Relaxed structures: Immm Rb2PtS2(001) on Pnma YAlO3(001)

3 cells of Rb2PtS2(001) on 2 of YAlO3(001), with [010] along [010]; the film is strained by +1.3% and −2.8% in the plane and +0.4% along its normal. The learned potential PET-MAD placed the film on the substrate, for up to three pairs of terminations. DFT then relaxed up to 6 Å on each side of the interface, with the rest of the substrate held and the rest of the film rigid, and the same atoms of each slab alone.

The interface (28 Al, 84 O, 15 Pt, 30 Rb, 30 S and 28 Y atoms), relaxed in r2SCAN+rVV10:
215
Lattice="0 7.3587 0 -10.6164 0 0 0 0 56" pbc="T T F"
O -8.899 0.129 6.621
O -3.591 0.129 6.621
O -8.899 3.551 6.619
O -3.59 3.551 6.619
O -10.599 5.519 7.161
O -5.291 5.519 7.161
Y -8.189 5.521 7.427
Y -2.881 5.521 7.427
Y -7.851 1.843 7.457
Y -2.543 1.843 7.457
Al -10.458 3.725 7.583
Al -5.15 3.725 7.583
Al -10.459 7.313 7.584
Al -5.151 7.313 7.584
O -5.518 1.84 7.654
O -0.21 1.84 7.654
O -6.829 3.954 8.546
O -1.521 3.954 8.546
O -6.828 7.083 8.548
O -1.52 7.083 8.548
O -9.535 3.957 9.137
O -4.227 3.957 9.137
O -9.534 7.078 9.135
O -4.226 7.078 9.135
O -8.104 1.839 9.668
O -2.796 1.839 9.668
Y -5.6 5.519 10.014
Y -0.292 5.519 10.014
Al -7.952 0.001 10.101
Al -2.644 0.001 10.101
Al -7.952 3.677 10.101
Al -2.644 3.677 10.101
Y -10.363 1.84 10.155
Y -5.055 1.84 10.155
O -7.826 5.518 10.526
O -2.518 5.518 10.526
O -6.411 0.337 11.172
O -1.103 0.337 11.172
O -6.411 3.342 11.172
O -1.103 3.342 11.172
O -9.051 0.328 11.643
O -3.743 0.328 11.643
O -9.051 3.351 11.643
O -3.743 3.351 11.643
O -10.505 5.519 12.258
O -5.197 5.519 12.258
Y -7.686 1.84 12.626
Y -2.378 1.84 12.626
Al -5.308 0 12.687
Al 0 0 12.687
Al -5.308 3.679 12.687
Al 0 3.679 12.687
Y -8.239 5.519 12.748
Y -2.93 5.519 12.748
O -5.419 1.84 13.117
O -0.111 1.84 13.117
O -6.864 4.001 13.754
O -1.556 4.001 13.754
O -6.864 7.037 13.754
O -1.556 7.037 13.754
O -9.518 4.001 14.205
O -4.21 4.001 14.205
O -9.518 7.037 14.205
O -4.21 7.037 14.205
O -8.073 1.84 14.842
O -2.765 1.84 14.842
Y -5.585 5.519 15.21
Y -0.276 5.519 15.21
Al -7.962 0 15.271
Al -2.654 0 15.271
Y -10.34 1.84 15.332
Y -5.032 1.84 15.332
Al -7.962 3.679 15.271
Al -2.654 3.679 15.271
O -7.851 5.519 15.701
O -2.543 5.519 15.701
O -6.406 0.322 16.338
O -1.098 0.322 16.338
O -6.406 3.357 16.338
O -1.098 3.357 16.338
O -9.06 0.322 16.789
O -3.752 0.322 16.789
O -9.06 3.357 16.789
O -3.752 3.357 16.789
O -10.505 5.519 17.426
O -5.197 5.519 17.426
Y -7.686 1.84 17.794
Y -2.378 1.84 17.794
Al -5.308 0 17.855
Al 0 0 17.855
Al -5.308 3.679 17.855
Al 0 3.679 17.855
Y -8.239 5.519 17.916
Y -2.93 5.519 17.916
O -5.419 1.84 18.285
O -0.111 1.84 18.285
O -6.866 4.004 18.931
O -1.557 4.006 18.925
O -6.866 7.034 18.931
O -1.557 7.031 18.926
O -9.505 4.029 19.375
O -4.199 4.027 19.372
O -9.505 7.009 19.375
O -4.199 7.01 19.372
O -2.793 1.839 20.049
O -8.106 1.84 20.067
Al -2.662 3.709 20.448
Al -2.662 7.328 20.448
Y -10.339 1.839 20.484
Y -5.03 1.84 20.475
Al -7.963 3.717 20.46
Y -5.508 5.518 20.486
Y -0.214 5.519 20.462
Al -7.963 7.32 20.46
O -7.759 5.519 20.977
O -2.475 5.518 20.95
O -1.103 0.334 21.441
O -1.103 3.344 21.44
O -6.398 0.35 21.451
O -6.399 3.328 21.452
O -9.143 0.204 21.957
O -3.832 0.224 21.952
O -9.143 3.474 21.958
O -3.833 3.453 21.952
Y -7.854 1.84 22.923
Y -2.516 1.84 22.927
O -10.497 5.518 22.921
O -5.124 5.518 22.947
Al -5.455 0.078 22.999
Al -0.161 0.064 22.982
Al -5.456 3.599 23.002
Al -0.161 3.614 22.983
Y -2.728 5.518 23.25
Y -8.064 5.518 23.31
O -10.425 1.839 23.438
O -5.067 1.838 23.538
O -7.035 3.707 23.91
O -1.734 3.699 23.931
O -7.033 7.328 23.908
O -1.734 7.338 23.933
Rb -7.091 1.808 26.244
Rb -0.298 1.806 26.221
Rb -3.677 1.801 26.319
S -9.004 3.939 27.616
S -9.004 7.003 27.579
Pt -7.232 5.474 27.75
Pt -0.154 5.474 27.798
S -5.457 3.932 27.944
Pt -3.685 5.476 27.918
S -5.458 7.018 27.925
S -1.92 3.929 28.025
S -1.919 7.022 28.01
Rb -7.253 1.789 29.794
Rb -0.122 1.79 29.796
Rb -3.695 1.791 29.863
Rb -9 5.471 30.77
Rb -5.46 5.474 30.9
Rb -1.919 5.474 30.935
S -7.229 0.236 32.808
S -3.691 0.236 32.808
S -0.152 0.236 32.808
Pt -8.998 1.794 32.808
Pt -5.46 1.794 32.808
Pt -1.921 1.794 32.808
S -7.229 3.351 32.808
S -3.69 3.351 32.808
S -0.151 3.351 32.808
Rb -8.998 5.473 34.698
Rb -5.46 5.473 34.698
Rb -1.921 5.473 34.698
Rb -7.229 1.793 35.832
Rb -3.69 1.793 35.832
Rb -0.151 1.793 35.832
S -8.999 3.915 37.722
S -5.46 3.915 37.722
S -1.921 3.915 37.722
Pt -7.229 5.473 37.722
Pt -3.69 5.473 37.722
Pt -0.151 5.473 37.722
S -8.998 7.031 37.722
S -5.46 7.031 37.722
S -1.921 7.031 37.722
Rb -7.229 1.793 39.612
Rb -3.69 1.793 39.612
Rb -0.151 1.793 39.612
Rb -8.998 5.473 40.746
Rb -5.46 5.473 40.746
Rb -1.921 5.473 40.746
S -7.229 0.236 42.636
S -3.691 0.236 42.636
S -0.152 0.236 42.636
Pt -8.998 1.794 42.636
Pt -5.46 1.794 42.636
Pt -1.921 1.794 42.636
S -7.229 3.351 42.636
S -3.69 3.351 42.636
S -0.151 3.351 42.636
Rb -8.997 5.472 44.551
Rb -5.458 5.472 44.551
Rb -1.92 5.472 44.551
Rb -7.236 1.793 45.614
Rb -3.697 1.793 45.614
Rb -0.158 1.793 45.614
S -9.006 3.919 47.582
S -5.467 3.919 47.582
S -1.929 3.919 47.582
Pt -7.235 5.473 47.585
Pt -3.696 5.473 47.585
Pt -0.158 5.473 47.585
S -9.004 7.028 47.583
S -5.465 7.028 47.583
S -1.926 7.028 47.583
Rb -7.229 1.795 49.264
Rb -3.691 1.795 49.264
Rb -0.152 1.795 49.264

The strained slab of Immm Rb2PtS2(001) alone (15 Pt, 30 Rb and 30 S atoms), relaxed in r2SCAN+rVV10:
75
Lattice="0 7.3587 0 -10.6164 0 0 0 0 38.4" pbc="T T F"
Rb -7.234 1.79 7.687
Rb -3.699 1.789 7.695
Rb -0.163 1.789 7.687
S -9.007 3.912 9.331
S -5.468 3.913 9.341
S -1.929 3.913 9.34
Pt -7.238 5.467 9.313
Pt -3.699 5.468 9.318
Pt -0.16 5.467 9.313
S -9.007 7.023 9.329
S -5.469 7.022 9.339
S -1.929 7.022 9.338
Rb -7.239 1.787 11.309
Rb -3.699 1.787 11.311
Rb -0.157 1.788 11.309
Rb -9.006 5.467 12.342
Rb -5.467 5.467 12.348
Rb -1.928 5.467 12.348
S -7.237 0.23 14.282
S -3.698 0.23 14.282
S -0.159 0.23 14.282
Pt -9.005 1.788 14.282
Pt -5.467 1.788 14.282
Pt -1.928 1.788 14.282
S -7.236 3.346 14.282
S -3.697 3.346 14.282
S -0.159 3.346 14.282
Rb -9.006 5.467 16.173
Rb -5.467 5.467 16.173
Rb -1.928 5.467 16.173
Rb -7.236 1.788 17.306
Rb -3.697 1.788 17.306
Rb -0.159 1.788 17.306
S -9.006 3.909 19.196
S -5.467 3.909 19.196
S -1.928 3.909 19.196
Pt -7.236 5.467 19.196
Pt -3.697 5.467 19.196
Pt -0.159 5.467 19.196
S -9.006 7.025 19.196
S -5.467 7.025 19.196
S -1.928 7.025 19.196
Rb -7.236 1.788 21.087
Rb -3.697 1.788 21.087
Rb -0.159 1.788 21.087
Rb -9.006 5.467 22.22
Rb -5.467 5.467 22.22
Rb -1.928 5.467 22.22
S -7.237 0.23 24.11
S -3.698 0.23 24.11
S -0.159 0.23 24.11
Pt -9.005 1.788 24.11
Pt -5.467 1.788 24.11
Pt -1.928 1.788 24.11
S -7.236 3.346 24.11
S -3.697 3.346 24.11
S -0.159 3.346 24.11
Rb -9.004 5.466 26.025
Rb -5.466 5.466 26.025
Rb -1.927 5.466 26.025
Rb -7.243 1.787 27.088
Rb -3.704 1.787 27.088
Rb -0.165 1.787 27.088
S -9.013 3.914 29.057
S -5.474 3.914 29.057
S -1.936 3.914 29.057
Pt -7.243 5.468 29.059
Pt -3.704 5.468 29.059
Pt -0.165 5.468 29.059
S -9.011 7.022 29.057
S -5.472 7.022 29.057
S -1.933 7.022 29.057
Rb -7.237 1.79 30.738
Rb -3.698 1.79 30.738
Rb -0.159 1.79 30.738

The interface (28 Al, 84 O, 15 Pt, 30 Rb, 30 S and 28 Y atoms), relaxed in r2SCAN+rVV10:
215
Lattice="0 7.3587 0 -10.6164 0 0 0 0 57.6" pbc="T T F"
O -7.224 0.106 7.128
O -1.916 0.106 7.128
O -8.912 3.605 7.216
O -3.604 3.605 7.216
O -10.472 5.619 7.728
O -5.163 5.619 7.728
Y -7.856 1.975 8.114
Y -2.548 1.975 8.114
Y -8.159 5.644 8.055
Y -2.851 5.644 8.055
Al -10.424 3.791 8.199
Al -5.116 3.791 8.199
Al -5.666 7.308 8.156
Al -0.358 7.308 8.156
O -5.422 1.831 8.322
O -0.114 1.831 8.322
O -6.816 3.99 9.085
O -1.508 3.99 9.085
O -6.749 6.945 9.51
O -1.44 6.945 9.51
O -9.423 7.127 9.542
O -4.115 7.127 9.542
O -9.529 3.94 9.781
O -4.221 3.94 9.781
O -8.046 1.857 10.342
O -2.738 1.857 10.342
Y -5.52 5.529 10.717
Y -0.212 5.529 10.717
Y -10.365 1.824 10.77
Y -5.057 1.824 10.77
Al -7.955 3.687 10.783
Al -2.647 3.687 10.783
Al -7.955 7.352 10.789
Al -2.647 7.352 10.789
O -7.866 5.495 11.231
O -2.558 5.495 11.231
O -6.384 3.365 11.81
O -1.076 3.365 11.81
O -6.432 0.361 11.909
O -1.124 0.361 11.909
O -9.096 0.319 12.254
O -3.788 0.319 12.254
O -9.049 3.343 12.317
O -3.74 3.343 12.317
O -10.505 5.519 12.935
O -5.197 5.519 12.935
Y -7.686 1.84 13.304
Y -2.378 1.84 13.304
Al -5.308 0 13.365
Al 0 0 13.365
Al -5.308 3.679 13.365
Al 0 3.679 13.365
Y -8.239 5.519 13.426
Y -2.93 5.519 13.426
O -5.419 1.84 13.794
O -0.111 1.84 13.794
O -6.864 4.001 14.431
O -1.556 4.001 14.431
O -6.864 7.037 14.431
O -1.556 7.037 14.431
O -9.518 4.001 14.883
O -4.21 4.001 14.883
O -9.518 7.037 14.883
O -4.21 7.037 14.883
O -8.073 1.84 15.519
O -2.765 1.84 15.519
Al -7.962 0 15.949
Al -2.654 0 15.949
Al -7.962 3.679 15.949
Al -2.654 3.679 15.949
Y -5.585 5.519 15.888
Y -0.276 5.519 15.888
Y -10.34 1.84 16.01
Y -5.032 1.84 16.01
O -7.851 5.519 16.378
O -2.543 5.519 16.378
O -6.406 0.322 17.015
O -1.098 0.322 17.015
O -6.406 3.357 17.015
O -1.098 3.357 17.015
O -9.06 0.322 17.467
O -3.752 0.322 17.467
O -9.06 3.357 17.467
O -3.752 3.357 17.467
O -10.505 5.519 18.103
O -5.197 5.519 18.103
Al -5.308 0 18.533
Al 0 0 18.533
Y -7.686 1.84 18.472
Y -2.378 1.84 18.472
Al -5.308 3.679 18.533
Al 0 3.679 18.533
Y -8.239 5.519 18.594
Y -2.93 5.519 18.594
O -5.419 1.84 18.962
O -0.111 1.84 18.962
O -6.866 4.024 19.606
O -1.559 4.025 19.605
O -6.833 7.034 19.649
O -1.525 7.033 19.651
O -9.492 6.992 19.995
O -4.184 6.991 19.997
O -9.535 4.001 20.102
O -4.227 4.001 20.105
O -8.053 1.87 20.686
O -2.746 1.869 20.688
Al -7.964 3.687 21.128
Al -2.657 3.686 21.126
Al -7.962 7.348 21.11
Al -2.659 7.348 21.113
Y -10.399 1.829 21.16
Y -5.098 1.829 21.163
Y -5.55 5.546 21.169
Y -0.245 5.544 21.16
O -7.865 5.499 21.624
O -2.562 5.499 21.628
O -1.085 3.39 22.144
O -6.393 3.391 22.152
O -6.484 0.257 22.315
O -1.169 0.253 22.317
O -9.181 0.407 22.371
O -3.878 0.413 22.375
O -9.113 3.375 22.821
O -3.81 3.371 22.835
O -10.515 5.532 23.596
O -5.217 5.539 23.608
Al -10.225 0.032 23.742
Y -7.735 1.712 23.721
Y -2.405 1.715 23.715
Al -5.479 3.543 23.737
Al -0.165 3.555 23.722
Al -4.905 0.037 23.762
Y -8.04 5.344 23.899
Y -2.744 5.331 23.906
O -5.445 1.693 24.229
O -0.117 1.703 24.208
O -6.998 3.672 24.7
O -1.68 3.67 24.691
O -3.331 7.287 24.748
O -8.659 7.292 24.761
Rb -10.015 1.369 27.148
Rb -6.47 1.489 27.145
Rb -2.945 1.378 27.25
S -8.257 3.546 28.829
S -4.707 3.557 28.796
Pt -10.017 5.098 28.823
Pt -6.484 5.092 28.817
Pt -2.941 5.1 28.804
S -4.723 6.645 28.844
S -1.169 6.641 28.849
S -1.17 3.549 28.866
S -8.242 6.647 28.873
Rb -10.018 1.416 30.79
Rb -6.482 1.42 30.789
Rb -2.942 1.419 30.809
Rb -4.712 5.091 31.843
Rb -8.252 5.091 31.853
Rb -1.171 5.095 31.855
Pt -8.25 1.414 33.78
Pt -4.711 1.414 33.78
Pt -1.173 1.414 33.78
S -10.02 2.972 33.781
S -6.481 2.972 33.781
S -2.942 2.972 33.781
S -10.02 7.215 33.781
S -6.481 7.215 33.781
S -2.942 7.215 33.781
Rb -8.25 5.093 35.671
Rb -4.711 5.093 35.671
Rb -1.173 5.093 35.671
Rb -10.02 1.414 36.804
Rb -6.481 1.414 36.804
Rb -2.942 1.414 36.804
S -8.251 3.535 38.695
S -4.712 3.535 38.695
S -1.173 3.535 38.695
Pt -10.02 5.093 38.694
Pt -6.481 5.093 38.694
Pt -2.942 5.093 38.694
S -8.25 6.651 38.695
S -4.712 6.651 38.695
S -1.173 6.651 38.695
Rb -10.02 1.414 40.585
Rb -6.481 1.414 40.585
Rb -2.942 1.414 40.585
Rb -8.25 5.093 41.718
Rb -4.711 5.093 41.718
Rb -1.173 5.093 41.718
Pt -8.25 1.414 43.608
Pt -4.711 1.414 43.608
Pt -1.173 1.414 43.608
S -10.02 2.972 43.609
S -6.481 2.972 43.609
S -2.942 2.972 43.609
S -10.02 7.215 43.609
S -6.481 7.215 43.609
S -2.942 7.215 43.609
Rb -8.249 5.092 45.524
Rb -4.71 5.092 45.524
Rb -1.171 5.092 45.524
Rb -10.026 1.413 46.586
Rb -6.487 1.413 46.586
Rb -2.949 1.413 46.586
S -8.258 3.54 48.555
S -4.719 3.54 48.555
S -1.18 3.54 48.555
Pt -10.026 5.094 48.557
Pt -6.487 5.094 48.557
Pt -2.948 5.094 48.557
S -8.255 6.648 48.555
S -4.717 6.648 48.555
S -1.178 6.648 48.555
Rb -10.02 1.416 50.236
Rb -6.481 1.416 50.236
Rb -2.942 1.416 50.236
